Relaxed structures: Fm-3m Rh2P(100) on Fm-3m CaO(100)

4 cells of Rh2P(100) on 5 of CaO(100), with [01-1] along [01-3]; the film is strained by −2.5% and −2.5% in the plane and +1.2% along its normal. The learned potential PET-MAD placed the film on the substrate, for up to three pairs of terminations. DFT then relaxed up to 6 Å on each side of the interface, with the rest of the substrate held and the rest of the film rigid, and the same atoms of each slab alone.

The interface (40 Ca, 40 O, 20 P and 40 Rh atoms), relaxed in r2SCAN+rVV10:
140
Lattice="3.3892 6.7783 0 -6.7783 3.3892 0 0 0 44.8" pbc="T T F"
Ca -1.694 1.692 6.657
O -3.39 3.386 6.688
O -0.001 3.386 6.688
Ca -5.083 5.081 6.657
Ca -1.694 5.081 6.657
Ca 1.696 5.081 6.657
O -3.39 6.775 6.688
O -0.001 6.775 6.688
O 3.389 6.775 6.688
Ca -1.694 8.47 6.657
O -1.695 1.694 9.033
Ca -6.778 3.388 9.023
Ca -3.389 3.388 9.023
Ca 0.001 3.388 9.023
O -5.085 5.084 9.033
O -1.695 5.084 9.033
O 1.694 5.084 9.033
Ca -3.389 6.777 9.023
Ca 0.001 6.777 9.023
O -1.695 8.473 9.033
O 0 0 11.415
Ca -1.695 1.695 11.415
O -3.389 3.389 11.415
O 0 3.389 11.415
Ca -5.084 5.084 11.415
Ca -1.695 5.084 11.415
Ca 1.695 5.084 11.415
O -3.389 6.778 11.415
O 0 6.778 11.415
Ca -1.695 8.473 11.415
Ca 0 0 13.812
O -1.695 1.695 13.812
Ca -3.389 3.389 13.812
Ca 0 3.389 13.812
O -5.084 5.084 13.812
O -1.695 5.084 13.812
O 1.695 5.084 13.812
Ca -3.389 6.778 13.812
Ca 0 6.778 13.812
O -1.695 8.473 13.812
O 0 0 16.208
Ca -1.695 1.695 16.208
O -3.389 3.389 16.208
O 0 3.389 16.208
Ca -5.084 5.084 16.208
Ca -1.695 5.084 16.208
Ca 1.695 5.084 16.208
O -3.389 6.778 16.208
O 0 6.778 16.208
Ca -1.695 8.473 16.208
Ca 0 0 18.605
O -1.695 1.695 18.605
Ca -3.389 3.389 18.605
Ca 0 3.389 18.605
O -5.084 5.084 18.605
O -1.695 5.084 18.605
O 1.695 5.084 18.605
Ca -3.389 6.778 18.605
Ca 0 6.778 18.605
O -1.695 8.473 18.605
Ca -1.694 1.695 20.96
O -3.402 3.402 20.99
O 0.013 3.403 20.99
Ca -5.082 5.084 20.997
Ca -1.694 5.085 20.997
Ca 1.695 5.083 20.997
O -3.389 6.779 20.995
O -0.012 6.765 20.99
Ca -1.695 8.473 20.997
O -3.376 10.155 20.99
O -1.694 1.695 23.191
Ca -0.019 0.011 23.365
Ca -3.37 3.379 23.366
Ca -0.01 3.37 23.366
O -5.056 5.091 23.38
O -1.699 5.111 23.381
O 1.702 5.058 23.381
Ca -3.388 6.779 23.367
Ca 0.011 6.798 23.365
O -1.72 8.468 23.381
Rh 1.865 4.709 25.716
Rh -4.7 5.253 25.716
Rh -1.853 5.464 25.716
Rh -2.067 8.313 25.716
Rh -0.255 0.422 26.078
Rh -3.117 2.98 26.078
Rh -0.406 3.131 26.079
Rh 0.425 7.046 26.077
P -3.382 6.783 26.969
P -5.076 3.392 27.183
P 0.006 5.09 27.183
P -1.688 1.699 27.386
Rh 1.715 4.241 28.483
Rh -4.231 5.102 28.483
Rh -1.703 5.934 28.483
Rh -2.535 8.463 28.483
Rh 0.024 0.848 28.688
Rh -3.401 2.549 28.688
Rh -0.838 3.411 28.688
Rh 0.85 6.765 28.688
P 0.893 2.56 29.978
P -2.55 4.28 29.979
P 2.562 5.895 29.979
P -0.881 7.616 29.979
Rh 0.006 0.851 31.372
Rh -3.383 2.546 31.372
Rh -0.841 3.393 31.372
Rh 1.701 4.241 31.372
Rh -4.23 5.088 31.372
Rh -1.689 5.935 31.372
Rh 0.853 6.782 31.372
Rh -2.536 8.477 31.372
P -1.689 1.699 32.763
P -5.078 3.393 32.763
P 0.006 5.088 32.763
P -3.383 6.782 32.763
Rh 0.007 0.85 34.136
Rh -3.383 2.545 34.136
Rh -0.842 3.392 34.137
Rh 1.701 4.24 34.136
Rh -4.231 5.087 34.137
Rh -1.688 5.934 34.136
Rh 0.853 6.781 34.137
Rh -2.536 8.476 34.137
P 0.854 2.547 35.534
P -2.535 4.241 35.534
P 2.548 5.936 35.534
P -0.841 7.63 35.534
Rh 0.006 0.852 36.923
Rh -3.383 2.546 36.923
Rh -0.84 3.394 36.924
Rh 1.701 4.241 36.923
Rh -4.229 5.089 36.924
Rh -1.688 5.935 36.923
Rh 0.854 6.783 36.924
Rh -2.535 8.478 36.924
P -1.688 1.7 38.201
P -5.077 3.394 38.201
P 0.007 5.089 38.201
P -3.382 6.784 38.201

The strained slab of Fm-3m Rh2P(100) alone (20 P and 40 Rh atoms), relaxed in r2SCAN+rVV10:
60
Lattice="3.3892 6.7783 0 -6.7783 3.3892 0 0 0 25.6" pbc="T T F"
Rh -0.211 0.415 6.634
Rh -3.166 2.978 6.634
Rh -0.408 3.174 6.634
Rh 1.918 4.672 6.634
Rh -4.664 5.302 6.634
Rh -1.906 5.499 6.634
Rh 0.419 6.997 6.634
Rh -2.102 8.258 6.634
P -1.689 1.696 7.901
P -5.078 3.39 7.901
P 0.005 5.085 7.901
P -3.384 6.78 7.901
Rh 0.004 0.845 9.316
Rh -3.383 2.545 9.315
Rh -0.84 3.389 9.316
Rh 1.701 4.24 9.315
Rh -4.234 5.086 9.316
Rh -1.691 5.929 9.316
Rh 0.85 6.78 9.316
Rh -2.534 8.472 9.316
P 0.852 2.542 10.693
P -2.537 4.237 10.693
P 2.547 5.931 10.693
P -0.843 7.626 10.693
Rh 0.004 0.847 12.085
Rh -3.385 2.542 12.085
Rh -0.843 3.389 12.085
Rh 1.699 4.237 12.085
Rh -4.232 5.084 12.085
Rh -1.69 5.931 12.085
Rh 0.852 6.778 12.085
Rh -2.538 8.473 12.085
P -1.69 1.695 13.476
P -5.079 3.389 13.476
P 0.004 5.084 13.476
P -3.385 6.778 13.476
Rh 0.005 0.846 14.849
Rh -3.384 2.541 14.849
Rh -0.843 3.388 14.85
Rh 1.699 4.236 14.849
Rh -4.232 5.083 14.85
Rh -1.69 5.93 14.849
Rh 0.851 6.777 14.85
Rh -2.538 8.472 14.85
P 0.852 2.542 16.247
P -2.537 4.237 16.247
P 2.547 5.932 16.247
P -0.842 7.626 16.247
Rh 0.005 0.847 17.636
Rh -3.385 2.542 17.636
Rh -0.842 3.39 17.637
Rh 1.699 4.237 17.636
Rh -4.231 5.085 17.637
Rh -1.69 5.931 17.636
Rh 0.853 6.779 17.637
Rh -2.536 8.474 17.637
P -1.689 1.696 18.914
P -5.079 3.39 18.914
P 0.005 5.085 18.914
P -3.384 6.779 18.914

The interface (40 Ca, 40 O, 20 P and 40 Rh atoms), relaxed in r2SCAN+rVV10:
140
Lattice="3.3892 6.7783 0 -6.7783 3.3892 0 0 0 46.08" pbc="T T F"
Ca -1.694 1.692 7.098
O -3.39 3.386 7.129
O -0.001 3.386 7.129
Ca -5.083 5.081 7.098
Ca -1.694 5.081 7.098
Ca 1.696 5.081 7.098
O -3.39 6.775 7.129
O -0.001 6.775 7.129
O 3.389 6.775 7.129
Ca -1.694 8.47 7.098
O -1.695 1.694 9.474
Ca -6.778 3.388 9.464
Ca -3.389 3.388 9.464
Ca 0.001 3.388 9.464
O -5.085 5.084 9.474
O -1.695 5.084 9.474
O 1.694 5.084 9.474
Ca -3.389 6.777 9.464
Ca 0.001 6.777 9.464
O -1.695 8.473 9.474
O 0 0 11.856
Ca -1.695 1.695 11.856
O -3.389 3.389 11.856
O 0 3.389 11.856
Ca -5.084 5.084 11.856
Ca -1.695 5.084 11.856
Ca 1.695 5.084 11.856
O -3.389 6.778 11.856
O 0 6.778 11.856
Ca -1.695 8.473 11.856
Ca 0 0 14.253
O -1.695 1.695 14.253
Ca -3.389 3.389 14.253
Ca 0 3.389 14.253
O -5.084 5.084 14.253
O -1.695 5.084 14.253
O 1.695 5.084 14.253
Ca -3.389 6.778 14.253
Ca 0 6.778 14.253
O -1.695 8.473 14.253
O 0 0 16.649
Ca -1.695 1.695 16.649
O -3.389 3.389 16.649
O 0 3.389 16.649
Ca -5.084 5.084 16.649
Ca -1.695 5.084 16.649
Ca 1.695 5.084 16.649
O -3.389 6.778 16.649
O 0 6.778 16.649
Ca -1.695 8.473 16.649
Ca 0 0 19.046
O -1.695 1.695 19.046
Ca -3.389 3.389 19.046
Ca 0 3.389 19.046
O -5.084 5.084 19.046
O -1.695 5.084 19.046
O 1.695 5.084 19.046
Ca -3.389 6.778 19.046
Ca 0 6.778 19.046
O -1.695 8.473 19.046
Ca -1.663 1.722 21.445
O -6.747 3.39 21.401
Ca -5.037 5.088 21.443
Ca -1.664 5.078 21.358
Ca 1.7 5.081 21.439
Ca -1.655 8.46 21.437
O -3.325 3.42 21.471
O 0.004 3.424 21.47
O -3.322 6.747 21.47
O -0.002 6.747 21.475
O -1.597 1.743 23.7
Ca -6.736 3.387 23.737
O -4.971 5.056 23.699
O 1.72 5.111 23.695
O -1.653 8.432 23.697
Ca -3.4 6.904 23.917
Ca -3.464 3.299 23.983
Ca 0.17 3.264 24.005
Ca 0.179 6.867 23.952
O -1.519 5.093 24.702
P -1.42 5.096 26.328
P -3.069 1.706 26.492
P -4.765 6.785 26.496
P -6.442 3.402 26.593
Rh -2.208 3.42 27.684
Rh 0.293 4.259 27.658
Rh -3.046 5.934 27.701
Rh -0.532 6.761 27.667
Rh -1.379 0.864 27.786
Rh -4.743 2.548 27.8
Rh -5.598 5.106 27.801
Rh -3.913 8.472 27.789
P -0.514 2.569 29.166
P -3.88 4.253 29.177
P 1.171 5.934 29.158
P -2.194 7.62 29.169
Rh -2.19 3.402 30.54
Rh 0.353 4.246 30.528
Rh -3.033 5.941 30.545
Rh -0.494 6.789 30.53
Rh -1.343 0.858 30.565
Rh -4.726 2.55 30.571
Rh -5.577 5.099 30.573
Rh -3.885 8.482 30.565
P -3.028 1.706 31.935
P -6.417 3.4 31.935
P -1.334 5.095 31.935
P -4.723 6.789 31.935
Rh -1.334 0.858 33.326
Rh -4.723 2.553 33.326
Rh -2.181 3.4 33.326
Rh 0.361 4.247 33.326
Rh -5.57 5.095 33.326
Rh -3.028 5.942 33.326
Rh -0.486 6.789 33.326
Rh -3.875 8.484 33.326
P -0.486 2.555 34.704
P -3.876 4.249 34.704
P 1.208 5.944 34.704
P -2.181 7.638 34.704
Rh -1.333 0.859 36.072
Rh -4.722 2.554 36.072
Rh -2.18 3.402 36.072
Rh 0.361 4.248 36.072
Rh -5.569 5.097 36.072
Rh -3.028 5.943 36.072
Rh -0.486 6.791 36.072
Rh -3.875 8.486 36.072
P -3.027 1.711 37.481
P -6.416 3.406 37.481
P -1.332 5.1 37.481
P -4.721 6.795 37.481
Rh -1.332 0.862 38.756
Rh -4.721 2.556 38.756
Rh -2.18 3.405 38.755
Rh 0.363 4.251 38.756
Rh -5.569 5.099 38.755
Rh -3.026 5.946 38.756
Rh -0.485 6.794 38.755
Rh -3.875 8.489 38.755

The strained slab of Fm-3m Rh2P(100) alone (20 P and 40 Rh atoms), relaxed in r2SCAN+rVV10:
60
Lattice="3.3892 6.7783 0 -6.7783 3.3892 0 0 0 25.6" pbc="T T F"
P -2.655 1.719 6.673
P -6.044 3.414 6.673
P -0.96 5.109 6.673
P -4.349 6.803 6.673
Rh -0.96 0.872 7.924
Rh -4.349 2.566 7.924
Rh -1.807 3.414 7.924
Rh 0.735 4.261 7.924
Rh -5.197 5.108 7.924
Rh -2.655 5.956 7.924
Rh -0.113 6.803 7.924
Rh -3.502 8.498 7.924
P -0.113 2.566 9.348
P -3.502 4.261 9.348
P 1.582 5.955 9.348
P -1.807 7.65 9.348
Rh -0.96 0.871 10.724
Rh -4.349 2.566 10.724
Rh -1.808 3.413 10.724
Rh 0.734 4.26 10.724
Rh -5.197 5.107 10.724
Rh -2.655 5.955 10.724
Rh -0.113 6.802 10.724
Rh -3.502 8.496 10.724
P -2.655 1.718 12.11
P -6.044 3.413 12.11
P -0.961 5.107 12.11
P -4.35 6.802 12.11
Rh -0.961 0.871 13.5
Rh -4.35 2.565 13.5
Rh -1.808 3.413 13.5
Rh 0.734 4.26 13.5
Rh -5.197 5.107 13.5
Rh -2.655 5.954 13.5
Rh -0.113 6.802 13.5
Rh -3.502 8.496 13.5
P -0.113 2.567 14.879
P -3.502 4.261 14.879
P 1.581 5.956 14.879
P -1.808 7.651 14.879
Rh -0.96 0.872 16.247
Rh -4.349 2.566 16.247
Rh -1.807 3.414 16.246
Rh 0.734 4.261 16.247
Rh -5.196 5.109 16.246
Rh -2.655 5.955 16.247
Rh -0.113 6.804 16.246
Rh -3.502 8.498 16.246
P -2.654 1.724 17.655
P -6.043 3.418 17.655
P -0.959 5.113 17.655
P -4.348 6.807 17.655
Rh -0.959 0.874 18.93
Rh -4.348 2.569 18.93
Rh -1.807 3.417 18.93
Rh 0.736 4.263 18.93
Rh -5.196 5.112 18.93
Rh -2.653 5.958 18.93
Rh -0.112 6.806 18.93
Rh -3.501 8.501 18.93
